Computed properties of Ni3SbSn2 (P6/mmm)

Ni3SbSn2 was modelled from Ni3InSn2 (P6/mmm; itself a constructed crystal) by replacing In by Sb.

Method
The geometry is from r2SCAN (our DFT code, 500 eV cutoff) under symmetry constraints. Values from PBEsol (our DFT code) follow a separate relaxation.

Computing times, on virtual CPUs of a shared AMD EPYC server
Method | k-points | One run
r2SCAN (our DFT code) | 9×9×9 | 53 s on 1 CPU
PBEsol (our DFT code) | 9×9×9 | 28 s on 1 CPU
rSCAN (GPAW) | 9×9×9 | not given
HSE06 (our DFT code) | 7×7×7 | 51 s on 6 CPUs
HISS (our DFT code) | 7×7×7 | 47 s on 6 CPUs
PBEsol+DMFT (w2dynamics) | 12×12×12 | not given
One run is the wall time to compute the 6-atom cell from scratch, at fixed geometry with those k-points, plus any analysis of its bands, orbitals and charges, which differs between methods. DMFT's k-points and times are for primitive cells, which can have fewer atoms, and one run covers its bands and all the iterations of its loop.

A machine-learned potential finds that this structure, once disturbed, distorts and gains at least 48 meV per atom. The properties listed below are for a state with no moment on Ni. The plasma energy is the unscreened one, from the bands' slopes on the Fermi surface, which was sampled on a fine grid of its own, and not on the k-mesh. It is not the plasmon's energy, which is shifted by transitions between bands. Among metals that have been measured, Drude fits to optical data mostly come within 10% of such values for simple and noble metals. They are up to about 40% lower for transition metals and their compounds, and lower still for strongly correlated ones. The mean over directions is a root mean square. The product ρλ of resistivity and mean free path follows from the Fermi surface alone, which was sampled on a fine grid of its own, and not on the k-mesh. It assumes one mean free path λ for all electrons, and gives neither ρ nor λ by itself. The smaller it is, the less resistivity a thin film's or wire's surfaces add. As a guide to real films it is rough: among metals that have been measured, fits to resistivity against thickness match it for some, and are larger for most, at times tenfold. The mean over directions is a harmonic one.

Structure
The crystal is hexagonal (P6/mmm). Its primitive cell in JSON:
{"lattice_angstrom": [[5.286, 0.0, 0.0], [-2.643, 4.5778, 0.0], [0.0, 0.0, 4.2473]], "species": ["Ni", "Ni", "Ni", "Sb", "Sn", "Sn"], "fractional": [[0.5, 0.0, 0.0], [0.5, 0.5, 0.0], [0.0, 0.5, 0.0], [0.0, 0.0, 0.0], [0.3333, 0.6667, 0.5], [0.6667, 0.3333, 0.5]]}

Stability
At 0 K, PBEsol finds no imaginary vibration at the zone centre, though the machine-learned potential SevenNet-l3i5 finds it unstable, with imaginary vibration at the zone centre (down to 31i cm⁻¹).

Properties
Method | Formation energy (eV/atom) | Volume per atom (Å³) | Drude plasma energy (mean over directions), in eV | Resistivity times mean free path, ρλ (mean over directions), in 10⁻¹⁶ Ω m²
r2SCAN | −0.133 | 17.13 | 5.23 | 10.2
PBEsol | −0.227 | 16.87 | 5.13 | 10.3

It has no band gap in r2SCAN. It has none in HSE06 or HISS either. N12 in the program VASP disagrees on the formation energy, giving −0.356 eV/atom. Dynamical mean-field theory (PBEsol+DMFT in w2dynamics; U = 8.5 eV and J = 0.93 eV on Ni d; a static U of 2 eV on Sb p) describes the paramagnet at 600 K. Such results depend on U and J, and some true Mott insulators stay metals. The paramagnet is a Fermi liquid. It has a mass enhancement of 1.2 and no large unscreened d moment.